Relaxed structures from a DFT study of an adatom of O on free-standing monolayer 2H-MoSe2

They can include metastable forms and reference structures, such as a clean host or a free molecule. Learned potentials proposed many of the starting structures, and made any amorphous part.

A slab (Mo36OSe72, charge -2, net moment 2 μB), relaxed in HSE06:
109
Lattice="19.6876 0 0 -9.8438 17.05 0 0 0 19" pbc="T T F"
Se 16.417 1.913 7.136
Se 0.01 1.99 7.087
Se 1.645 4.766 7.148
Se -3.277 7.583 7.15
Se -0.001 7.588 7.148
Se 3.275 7.581 7.148
Se 1.631 10.415 7.148
Se 4.898 10.4 7.147
Se -6.499 13.225 7.11
Se 6.485 13.205 7.087
Se -0.002 13.255 7.15
Se 4.912 16.084 7.136
Se 3.27 1.894 7.161
Se 6.558 1.889 7.156
Se 9.846 1.892 7.153
Se 13.136 1.888 7.157
Se 4.921 4.737 7.152
Se 8.204 4.735 7.154
Se 11.487 4.736 7.153
Se 14.769 4.742 7.15
Se -1.641 4.758 7.155
Se 6.561 7.578 7.152
Se 9.846 7.584 7.156
Se 13.129 7.58 7.155
Se -4.906 10.409 7.155
Se -1.636 10.417 7.151
Se 8.198 10.429 7.16
Se 11.492 10.426 7.158
Se -3.264 13.253 7.155
Se 3.262 13.25 7.155
Se 9.856 13.283 7.184
Se -8.216 16.081 7.185
Se -4.924 16.093 7.159
Se -1.641 16.099 7.155
Se 1.637 16.097 7.151
Se 8.243 16.08 7.238
Mo 16.363 0.026 8.778
Mo 0.052 0.198 8.799
Mo 4.919 2.846 8.801
Mo 8.204 2.839 8.801
Mo 11.488 2.84 8.799
Mo -1.621 2.863 8.796
Mo 1.623 2.887 8.799
Mo 14.782 2.851 8.796
Mo -3.284 5.698 8.801
Mo 0.005 5.707 8.801
Mo 3.283 5.698 8.8
Mo 6.562 5.684 8.8
Mo 9.846 5.684 8.801
Mo 13.128 5.683 8.802
Mo -4.91 8.519 8.804
Mo -1.638 8.527 8.803
Mo 1.636 8.528 8.802
Mo 4.911 8.516 8.8
Mo 8.198 8.525 8.8
Mo 11.491 8.527 8.803
Mo -6.531 11.363 8.805
Mo -3.266 11.358 8.805
Mo -0.001 11.363 8.803
Mo 3.264 11.351 8.801
Mo 6.515 11.359 8.798
Mo 9.851 11.363 8.803
Mo -8.067 14.129 8.807
Mo 8.058 14.064 8.799
Mo -4.903 14.183 8.805
Mo -1.629 14.201 8.804
Mo 1.627 14.203 8.801
Mo 4.913 14.18 8.796
Mo -6.556 17.046 8.803
Mo -3.279 17.043 8.803
Mo 0.002 17.048 8.802
Mo 3.282 17.031 8.796
Se 8.248 16.077 10.266
Se 3.269 1.898 10.441
Se 6.558 1.892 10.447
Se 9.847 1.893 10.448
Se 13.138 1.887 10.438
Se 16.419 1.892 10.445
Se 4.921 4.737 10.449
Se 8.204 4.736 10.447
Se 11.487 4.734 10.448
Se -1.641 4.753 10.445
Se 6.561 7.578 10.448
Se 9.844 7.584 10.447
Se 8.194 10.428 10.441
Se 11.49 10.425 10.45
Se 3.267 13.253 10.445
Se 9.849 13.284 10.422
Se -8.221 16.086 10.423
Se 1.643 16.099 10.45
Se 4.931 16.093 10.445
Se 0.011 1.986 10.507
Se 14.77 4.737 10.45
Se 1.646 4.765 10.453
Se -3.276 7.58 10.456
Se 0 7.587 10.456
Se 3.277 7.581 10.453
Se 13.128 7.578 10.451
Se -4.906 10.408 10.454
Se -1.635 10.416 10.456
Se 1.633 10.416 10.456
Se 4.9 10.401 10.453
Se -6.499 13.224 10.502
Se 6.489 13.206 10.506
Se -3.263 13.253 10.455
Se 0.001 13.256 10.456
Se -4.924 16.095 10.45
Se -1.639 16.1 10.451
O 8.17 16.121 11.913

A slab (Mo36OSe72, charge -1, net moment 1 μB), relaxed in HSE06:
109
Lattice="19.6876 0 0 -9.8438 17.05 0 0 0 19" pbc="T T F"
Se 6.562 1.895 7.15
Se 9.846 1.893 7.148
Se 16.413 1.91 7.127
Se 0.013 1.968 7.1
Se 4.92 4.741 7.148
Se 8.203 4.735 7.15
Se 11.486 4.734 7.148
Se 14.766 4.741 7.145
Se 1.642 4.767 7.141
Se -3.285 7.584 7.148
Se -0.008 7.589 7.147
Se 3.271 7.583 7.146
Se 6.557 7.576 7.148
Se 9.843 7.577 7.15
Se 1.626 10.42 7.147
Se 4.896 10.402 7.141
Se 6.505 13.213 7.1
Se 9.857 13.244 7.143
Se -6.553 13.255 7.146
Se -0.008 13.261 7.148
Se -8.182 16.099 7.143
Se 1.636 16.099 7.146
Se 4.912 16.088 7.127
Se 3.278 1.907 7.154
Se 13.132 1.89 7.152
Se -1.644 4.751 7.152
Se 13.124 7.577 7.151
Se -4.923 10.419 7.151
Se -1.647 10.423 7.151
Se 8.19 10.416 7.154
Se 11.484 10.415 7.151
Se -3.282 13.261 7.151
Se 3.266 13.256 7.152
Se -4.919 16.105 7.151
Se -1.641 16.103 7.151
Se 8.249 16.076 7.224
Mo 3.289 0.004 8.797
Mo 6.565 0.002 8.8
Mo 9.846 0 8.798
Mo 16.363 0.025 8.77
Mo 0.094 0.139 8.788
Mo -1.631 2.848 8.791
Mo 4.924 2.849 8.797
Mo 8.205 2.84 8.798
Mo 11.487 2.84 8.796
Mo 14.781 2.848 8.792
Mo 1.632 2.886 8.793
Mo -3.288 5.694 8.798
Mo 0.001 5.701 8.797
Mo 3.279 5.697 8.797
Mo 6.561 5.684 8.797
Mo 9.845 5.682 8.798
Mo 13.126 5.681 8.798
Mo -4.922 8.526 8.801
Mo -1.647 8.53 8.8
Mo 1.63 8.53 8.799
Mo 4.908 8.519 8.797
Mo 8.197 8.519 8.797
Mo 11.484 8.521 8.8
Mo -6.559 11.365 8.801
Mo -3.284 11.367 8.801
Mo -0.008 11.369 8.8
Mo 3.266 11.356 8.797
Mo 6.519 11.352 8.793
Mo 9.844 11.357 8.797
Mo 8.129 14.057 8.788
Mo -8.181 14.195 8.797
Mo -4.919 14.205 8.801
Mo -1.642 14.208 8.801
Mo 1.628 14.208 8.798
Mo 4.921 14.196 8.791
Mo 3.283 17.033 8.792
Se 8.251 16.074 10.257
Se 3.275 1.909 10.438
Se 6.561 1.897 10.447
Se 9.848 1.894 10.447
Se 13.135 1.888 10.436
Se 16.416 1.886 10.442
Se -1.644 4.743 10.44
Se 4.92 4.741 10.446
Se 8.203 4.736 10.445
Se 11.486 4.732 10.447
Se 14.768 4.734 10.448
Se 3.272 7.583 10.45
Se 6.557 7.577 10.446
Se 9.841 7.577 10.447
Se 13.124 7.575 10.448
Se 8.187 10.417 10.438
Se 11.481 10.417 10.449
Se 3.273 13.26 10.44
Se 9.849 13.251 10.447
Se -8.192 16.102 10.447
Se -4.922 16.106 10.449
Se -1.64 16.104 10.448
Se 1.643 16.101 10.448
Se 4.933 16.098 10.442
Se 0.014 1.959 10.48
Se 1.642 4.763 10.451
Se -3.285 7.581 10.452
Se -0.007 7.586 10.451
Se -4.924 10.419 10.451
Se -1.646 10.422 10.451
Se 1.629 10.421 10.451
Se 4.899 10.404 10.451
Se 6.513 13.216 10.48
Se -6.557 13.258 10.453
Se -3.282 13.262 10.451
Se -0.005 13.262 10.452
O 8.204 16.102 11.9

A slab (Mo36OSe72), relaxed in rev-vdW-DF2:
109
Lattice="19.8217 0 0 -9.9108 17.1661 0 0 0 19" pbc="T T F"
Se 0.006 1.93 7.059
Se 3.306 1.908 7.082
Se 6.609 1.908 7.082
Se 9.91 1.908 7.082
Se 13.213 1.908 7.082
Se 16.512 1.93 7.059
Se -1.652 4.773 7.084
Se 1.654 4.776 7.08
Se 4.956 4.77 7.082
Se 8.259 4.769 7.083
Se 11.562 4.77 7.082
Se 14.864 4.776 7.08
Se -3.303 7.631 7.085
Se 0 7.631 7.085
Se 3.303 7.63 7.085
Se 6.607 7.629 7.082
Se 9.912 7.629 7.082
Se 13.216 7.63 7.085
Se -4.954 10.49 7.085
Se -1.652 10.49 7.087
Se 1.65 10.49 7.085
Se 4.95 10.485 7.081
Se 8.259 10.489 7.083
Se 11.568 10.485 7.081
Se -6.604 13.349 7.084
Se -3.302 13.35 7.084
Se -0.002 13.35 7.084
Se 3.3 13.349 7.084
Se 6.591 13.335 7.059
Se 9.927 13.335 7.059
Se -8.236 16.206 7.058
Se -4.948 16.211 7.08
Se -1.652 16.211 7.084
Se 1.644 16.211 7.08
Se 4.933 16.206 7.059
Se 8.259 16.212 7.106
Mo 0.053 0.031 8.729
Mo 16.465 0.031 8.729
Mo 1.648 2.868 8.749
Mo 14.87 2.868 8.75
Mo 18.17 2.855 8.747
Mo 6.599 11.444 8.75
Mo 9.919 11.444 8.75
Mo 8.259 14.244 8.73
Mo 4.961 14.308 8.747
Mo 11.557 14.309 8.747
Mo -6.603 17.159 8.749
Mo 3.299 17.159 8.749
Mo 6.608 0.001 8.755
Mo 9.91 0.001 8.756
Mo 4.958 2.862 8.753
Mo 8.259 2.861 8.755
Mo 11.561 2.862 8.754
Mo -3.306 5.724 8.756
Mo 0.003 5.724 8.756
Mo 3.305 5.722 8.756
Mo 6.607 5.722 8.755
Mo 9.911 5.722 8.755
Mo 13.213 5.722 8.756
Mo -4.954 8.584 8.758
Mo -1.652 8.583 8.759
Mo 1.651 8.584 8.758
Mo 4.956 8.582 8.756
Mo 8.259 8.581 8.754
Mo 11.563 8.582 8.756
Mo -6.607 11.441 8.756
Mo -3.304 11.444 8.759
Mo 0.001 11.444 8.758
Mo 3.303 11.441 8.756
Mo -4.952 14.307 8.755
Mo -1.652 14.304 8.758
Mo 1.649 14.307 8.755
Se 8.26 16.213 10.277
Se 0.004 1.91 10.426
Se 3.303 1.907 10.42
Se 6.607 1.908 10.428
Se 9.911 1.908 10.428
Se 13.215 1.907 10.42
Se 16.514 1.911 10.426
Se -1.652 4.763 10.422
Se 1.653 4.769 10.428
Se 4.956 4.768 10.428
Se 8.259 4.768 10.427
Se 11.562 4.768 10.428
Se 14.865 4.769 10.428
Se -3.303 7.628 10.431
Se 0 7.628 10.431
Se 3.304 7.629 10.429
Se 6.608 7.629 10.428
Se 9.91 7.629 10.428
Se 13.214 7.629 10.429
Se -4.956 10.491 10.431
Se -1.652 10.49 10.431
Se 1.653 10.491 10.431
Se 4.955 10.489 10.428
Se 8.259 10.492 10.421
Se 11.563 10.489 10.429
Se 6.607 13.346 10.426
Se 9.912 13.347 10.426
Se -6.612 13.355 10.422
Se -3.304 13.352 10.431
Se 0.001 13.352 10.431
Se 3.309 13.354 10.422
Se -8.254 16.215 10.426
Se -4.954 16.213 10.428
Se -1.652 16.213 10.429
Se 1.65 16.213 10.428
Se 4.951 16.215 10.426
O 8.261 16.214 11.942

A slab (Mo36OSe72, charge -1, net moment 1 μB), relaxed in r2SCAN+rVV10:
109
Lattice="19.822 0 0 -9.911 17.1663 0 0 0 19" pbc="T T F"
Se 0.008 1.931 7.086
Se 3.306 1.909 7.109
Se 6.611 1.906 7.109
Se 9.912 1.907 7.108
Se 13.214 1.908 7.108
Se 16.514 1.93 7.085
Se -1.651 4.773 7.11
Se 1.656 4.775 7.107
Se 4.958 4.769 7.109
Se 8.261 4.768 7.11
Se 11.564 4.768 7.108
Se 14.867 4.775 7.107
Se -3.302 7.63 7.11
Se 0.002 7.631 7.111
Se 3.303 7.63 7.11
Se 6.608 7.627 7.109
Se 9.914 7.628 7.109
Se 13.217 7.629 7.111
Se -4.951 10.489 7.111
Se -1.651 10.49 7.113
Se 1.651 10.488 7.111
Se 4.952 10.484 7.107
Se 8.259 10.487 7.109
Se 11.569 10.484 7.108
Se -6.602 13.348 7.11
Se -3.3 13.349 7.111
Se 0.001 13.349 7.111
Se 3.301 13.349 7.11
Se 6.591 13.333 7.086
Se 9.929 13.335 7.088
Se -8.235 16.205 7.087
Se -4.946 16.211 7.108
Se -1.65 16.211 7.111
Se 1.646 16.209 7.107
Se 4.934 16.205 7.085
Se 8.26 16.212 7.133
Mo 0.054 0.033 8.739
Mo 16.466 0.031 8.737
Mo 8.258 14.242 8.74
Mo 6.611 0 8.765
Mo 9.912 0 8.765
Mo -1.65 2.855 8.755
Mo 1.649 2.868 8.759
Mo 4.959 2.861 8.763
Mo 8.261 2.859 8.764
Mo 11.563 2.861 8.763
Mo 14.872 2.867 8.758
Mo -3.304 5.724 8.764
Mo 0.004 5.724 8.764
Mo 3.306 5.724 8.765
Mo 6.609 5.721 8.764
Mo 9.914 5.721 8.764
Mo 13.215 5.721 8.765
Mo -4.952 8.582 8.767
Mo -1.651 8.582 8.767
Mo 1.653 8.583 8.767
Mo 4.956 8.58 8.765
Mo 8.261 8.58 8.763
Mo 11.564 8.58 8.765
Mo -6.604 11.441 8.765
Mo -3.302 11.443 8.767
Mo 0.002 11.444 8.767
Mo 3.304 11.44 8.765
Mo 6.6 11.443 8.759
Mo 9.918 11.443 8.759
Mo -8.26 14.306 8.756
Mo -4.951 14.304 8.765
Mo -1.649 14.303 8.767
Mo 1.65 14.305 8.764
Mo 4.962 14.307 8.756
Mo -6.603 17.16 8.759
Mo 3.302 17.159 8.758
Se 8.26 16.213 10.266
Se 0.005 1.911 10.417
Se 3.304 1.907 10.412
Se 6.609 1.907 10.419
Se 9.914 1.908 10.419
Se 13.218 1.906 10.412
Se 16.517 1.909 10.417
Se -1.651 4.763 10.413
Se 1.655 4.769 10.419
Se 4.958 4.767 10.419
Se 8.261 4.768 10.419
Se 11.564 4.766 10.419
Se 14.868 4.769 10.419
Se -3.302 7.627 10.422
Se 0.002 7.628 10.422
Se 3.305 7.629 10.421
Se 6.61 7.628 10.419
Se 9.913 7.628 10.42
Se 13.216 7.628 10.42
Se -4.954 10.49 10.422
Se -1.651 10.49 10.422
Se 1.654 10.489 10.422
Se 4.956 10.488 10.42
Se 8.259 10.491 10.412
Se 11.565 10.488 10.419
Se 6.607 13.345 10.418
Se 9.914 13.347 10.417
Se -6.61 13.353 10.415
Se -3.302 13.35 10.422
Se 0.003 13.351 10.422
Se 3.309 13.354 10.414
Se -8.254 16.213 10.416
Se -4.952 16.213 10.419
Se -1.65 16.213 10.42
Se 1.652 16.211 10.419
Se 4.954 16.214 10.417
O 8.253 16.219 11.915

A slab (Mo36OSe72, charge -1, net moment 1 μB), relaxed in rev-vdW-DF2:
109
Lattice="19.8217 0 0 -9.9108 17.1661 0 0 0 19" pbc="T T F"
Se 0.007 1.93 7.058
Se 3.306 1.908 7.082
Se 6.61 1.906 7.079
Se 9.912 1.907 7.08
Se 13.214 1.908 7.08
Se 16.514 1.928 7.06
Se -1.651 4.771 7.083
Se 1.655 4.775 7.08
Se 4.957 4.769 7.08
Se 8.261 4.767 7.082
Se 11.564 4.768 7.08
Se 14.866 4.775 7.08
Se -3.302 7.631 7.081
Se 0.001 7.631 7.083
Se 3.303 7.63 7.081
Se 6.608 7.628 7.08
Se 9.913 7.628 7.079
Se 13.217 7.63 7.082
Se -4.952 10.489 7.083
Se -1.65 10.49 7.085
Se 1.651 10.489 7.083
Se 4.952 10.484 7.08
Se 8.26 10.488 7.082
Se 11.569 10.484 7.08
Se -6.603 13.349 7.082
Se -3.301 13.35 7.083
Se 0 13.35 7.081
Se 3.302 13.349 7.083
Se 6.591 13.334 7.059
Se 9.928 13.335 7.061
Se -8.236 16.206 7.061
Se -4.947 16.21 7.08
Se -1.65 16.21 7.082
Se 1.647 16.21 7.08
Se 4.935 16.206 7.06
Se 8.262 16.211 7.116
Mo 0.06 0.037 8.732
Mo 16.463 0.032 8.731
Mo -1.649 2.854 8.745
Mo 1.648 2.867 8.747
Mo 4.96 2.86 8.75
Mo 11.563 2.861 8.75
Mo 14.87 2.866 8.747
Mo 8.262 8.58 8.75
Mo 6.601 11.445 8.747
Mo 9.919 11.443 8.747
Mo 8.257 14.235 8.732
Mo -8.261 14.306 8.745
Mo 4.963 14.306 8.745
Mo -6.603 17.16 8.747
Mo 3.302 17.161 8.747
Mo 6.611 0.002 8.752
Mo 9.91 0 8.752
Mo 8.259 2.858 8.751
Mo -3.303 5.726 8.752
Mo 0.003 5.724 8.752
Mo 3.307 5.725 8.751
Mo 6.608 5.722 8.751
Mo 9.914 5.724 8.751
Mo 13.214 5.723 8.752
Mo -4.952 8.582 8.754
Mo -1.652 8.58 8.754
Mo 1.653 8.582 8.753
Mo 4.954 8.579 8.752
Mo 11.563 8.579 8.752
Mo -6.604 11.443 8.752
Mo -3.303 11.444 8.754
Mo 0.003 11.446 8.754
Mo 3.303 11.441 8.752
Mo -4.953 14.303 8.752
Mo -1.649 14.303 8.754
Mo 1.649 14.303 8.752
Se 8.262 16.211 10.272
Se 0.007 1.914 10.425
Se 3.305 1.907 10.415
Se 6.609 1.907 10.423
Se 9.913 1.908 10.421
Se 13.216 1.907 10.416
Se 16.515 1.912 10.422
Se -1.651 4.763 10.417
Se 1.655 4.77 10.422
Se 4.957 4.767 10.421
Se 8.261 4.767 10.42
Se 11.564 4.767 10.422
Se 14.867 4.77 10.421
Se -3.302 7.628 10.426
Se 0.002 7.629 10.424
Se 3.305 7.629 10.424
Se 6.609 7.628 10.421
Se 9.912 7.628 10.423
Se 13.216 7.629 10.423
Se -4.954 10.49 10.424
Se -1.65 10.49 10.423
Se 1.653 10.49 10.425
Se 4.956 10.487 10.422
Se 8.26 10.49 10.415
Se 11.565 10.487 10.422
Se 6.605 13.342 10.425
Se 9.915 13.344 10.423
Se -6.61 13.353 10.419
Se -3.302 13.351 10.424
Se 0.002 13.351 10.426
Se 3.309 13.353 10.417
Se -8.25 16.213 10.423
Se -4.951 16.212 10.422
Se -1.65 16.212 10.423
Se 1.651 16.212 10.422
Se 4.95 16.213 10.422
O 8.257 16.214 11.942

A slab (Mo36OSe72, charge -2, net moment 2 μB), relaxed in r2SCAN+rVV10:
109
Lattice="19.822 0 0 -9.911 17.1663 0 0 0 19" pbc="T T F"
Se 0.004 1.931 7.086
Se 3.303 1.909 7.107
Se 6.606 1.908 7.105
Se 9.908 1.908 7.105
Se 13.211 1.909 7.106
Se 16.511 1.931 7.086
Se -1.654 4.773 7.108
Se 1.652 4.776 7.106
Se 4.954 4.77 7.106
Se 8.257 4.769 7.107
Se 11.561 4.77 7.105
Se 14.863 4.776 7.106
Se -3.305 7.633 7.107
Se -0.002 7.633 7.107
Se 3.3 7.631 7.107
Se 6.605 7.629 7.105
Se 9.91 7.629 7.105
Se 13.214 7.631 7.107
Se -4.955 10.49 7.107
Se -1.654 10.491 7.11
Se 1.648 10.49 7.107
Se 4.948 10.486 7.106
Se 8.257 10.489 7.107
Se 11.566 10.486 7.106
Se 6.588 13.336 7.086
Se 9.926 13.336 7.086
Se -6.606 13.35 7.108
Se -3.304 13.351 7.107
Se -0.004 13.351 7.107
Se 3.298 13.35 7.108
Se -8.239 16.207 7.086
Se -4.95 16.211 7.106
Se -1.654 16.212 7.107
Se 1.643 16.211 7.106
Se 4.931 16.207 7.086
Se 8.258 16.213 7.143
Mo 0.058 0.036 8.74
Mo 16.457 0.035 8.74
Mo 8.257 14.236 8.74
Mo 6.609 0.002 8.76
Mo 9.906 0.002 8.759
Mo 1.646 2.867 8.755
Mo 4.956 2.862 8.758
Mo 8.257 2.86 8.759
Mo 11.559 2.862 8.758
Mo 14.868 2.867 8.755
Mo 18.169 2.858 8.753
Mo -3.305 5.727 8.76
Mo -0.002 5.727 8.76
Mo 3.304 5.726 8.76
Mo 6.604 5.724 8.759
Mo 9.911 5.724 8.759
Mo 13.211 5.725 8.759
Mo -4.956 8.584 8.761
Mo -1.654 8.582 8.762
Mo 1.649 8.584 8.761
Mo 4.952 8.58 8.759
Mo 8.258 8.582 8.757
Mo 11.562 8.58 8.759
Mo -6.606 11.444 8.76
Mo -3.306 11.445 8.762
Mo -0.001 11.446 8.761
Mo 3.298 11.443 8.759
Mo 6.599 11.445 8.755
Mo 9.916 11.445 8.755
Mo -4.955 14.303 8.76
Mo -1.654 14.305 8.761
Mo 1.647 14.303 8.759
Mo 4.957 14.307 8.753
Mo 11.558 14.308 8.753
Mo -6.606 17.162 8.755
Mo 3.299 17.162 8.755
Se 8.258 16.213 10.261
Se 0.002 1.915 10.414
Se 3.302 1.908 10.406
Se 6.605 1.909 10.412
Se 9.909 1.909 10.412
Se 13.213 1.908 10.406
Se 16.513 1.914 10.414
Se -1.654 4.766 10.408
Se 1.651 4.772 10.412
Se 4.954 4.768 10.412
Se 8.257 4.769 10.41
Se 11.56 4.768 10.412
Se 14.864 4.771 10.412
Se -3.306 7.631 10.415
Se -0.002 7.631 10.415
Se 3.302 7.63 10.414
Se 6.606 7.63 10.412
Se 9.908 7.63 10.412
Se 13.213 7.63 10.413
Se -4.957 10.491 10.415
Se -1.654 10.491 10.414
Se 1.649 10.491 10.415
Se 4.952 10.489 10.411
Se 8.257 10.491 10.406
Se 11.563 10.489 10.411
Se 6.601 13.346 10.414
Se 9.913 13.346 10.414
Se -6.612 13.354 10.408
Se -3.305 13.352 10.415
Se -0.002 13.352 10.415
Se 3.305 13.354 10.408
Se -8.254 16.213 10.414
Se -4.955 16.213 10.412
Se -1.654 16.213 10.413
Se 1.647 16.213 10.411
Se 4.946 16.213 10.414
O 8.258 16.214 11.914

A slab (Mo36OSe72, charge -2, net moment 2 μB), relaxed in rev-vdW-DF2:
109
Lattice="19.8217 0 0 -9.9108 17.1661 0 0 0 19" pbc="T T F"
Se 6.638 1.918 7.638
Se 9.951 1.916 7.65
Se 4.981 4.79 7.638
Se 8.298 4.791 7.65
Se 3.298 7.641 7.633
Se 6.635 7.66 7.65
Se 1.624 10.48 7.637
Se 4.934 10.489 7.644
Se -0.023 13.333 7.637
Se -1.645 16.202 7.633
Se 1.639 16.195 7.644
Se 3.329 1.922 7.685
Se 13.27 1.895 7.72
Se -1.647 4.73 7.736
Se 14.897 4.735 7.728
Se 1.659 4.791 7.667
Se 11.603 4.774 7.684
Se -3.314 7.607 7.699
Se -0.02 7.617 7.668
Se 13.221 7.633 7.706
Se 9.936 7.662 7.684
Se -4.98 10.493 7.7
Se -1.679 10.475 7.665
Se 8.276 10.545 7.72
Se 11.549 10.534 7.728
Se -3.325 13.341 7.668
Se 3.283 13.339 7.68
Se 6.551 13.34 7.685
Se -6.638 13.375 7.737
Se -4.932 16.207 7.668
Se 4.917 16.17 7.685
Se 16.582 1.836 7.822
Se 0.041 1.905 7.789
Se 9.881 13.443 7.822
Se -8.241 16.249 7.789
Se 8.321 16.248 8.128
Mo 6.647 0.006 9.313
Mo 5.005 2.89 9.316
Mo 8.289 2.871 9.31
Mo 11.584 2.859 9.348
Mo 6.63 5.743 9.31
Mo 9.937 5.737 9.34
Mo 3.329 5.753 9.313
Mo -1.659 8.58 9.348
Mo 1.644 8.586 9.317
Mo 4.945 8.581 9.311
Mo 8.268 8.602 9.348
Mo -3.309 11.439 9.349
Mo -0.017 11.434 9.32
Mo 3.264 11.41 9.323
Mo -1.654 14.297 9.317
Mo 1.603 14.287 9.323
Mo -0.007 17.158 9.31
Mo 3.402 0.012 9.38
Mo 1.712 2.94 9.38
Mo 14.904 2.852 9.423
Mo -3.292 5.721 9.395
Mo 0.012 5.738 9.364
Mo 13.233 5.719 9.377
Mo -4.949 8.586 9.372
Mo 11.569 8.601 9.377
Mo 6.533 11.429 9.358
Mo -6.602 11.455 9.396
Mo 9.921 11.481 9.424
Mo -4.935 14.308 9.365
Mo 4.903 14.275 9.393
Mo 3.253 17.11 9.357
Mo -1.571 2.887 9.472
Mo 8.078 14.131 9.507
Mo -8.196 14.362 9.472
Mo 6.366 17.097 9.507
Mo 0.262 0.151 9.603
Se 6.648 1.922 10.981
Se 9.917 1.902 10.99
Se 13.204 1.881 11.033
Se 3.394 1.959 11.02
Se 1.712 4.848 11.028
Se 4.989 4.796 10.981
Se 8.273 4.777 10.985
Se 11.568 4.764 11.024
Se -3.295 7.642 11.044
Se 3.306 7.642 10.988
Se 6.605 7.637 10.99
Se 9.909 7.636 11.024
Se 13.221 7.633 11.044
Se 0.01 7.65 11.015
Se 4.895 10.444 11.008
Se -4.94 10.491 11.044
Se -1.652 10.49 11.011
Se 1.622 10.475 10.998
Se 8.231 10.495 11.034
Se -3.28 13.349 11.016
Se -0.028 13.333 10.998
Se 3.219 13.303 11.01
Se -4.856 16.225 11.029
Se -1.64 16.208 10.988
Se 1.582 16.184 11.008
Se 16.561 1.884 11.118
Se -1.625 4.824 11.087
Se 14.876 4.769 11.072
Se 11.568 10.499 11.072
Se 6.434 13.196 11.148
Se -6.546 13.347 11.087
Se 9.911 13.4 11.119
Se 4.735 16.141 11.148
Se 0.15 2.111 11.155
Se -8.007 16.241 11.155
Se 7.7 15.89 11.331
O 9.23 16.773 11.367
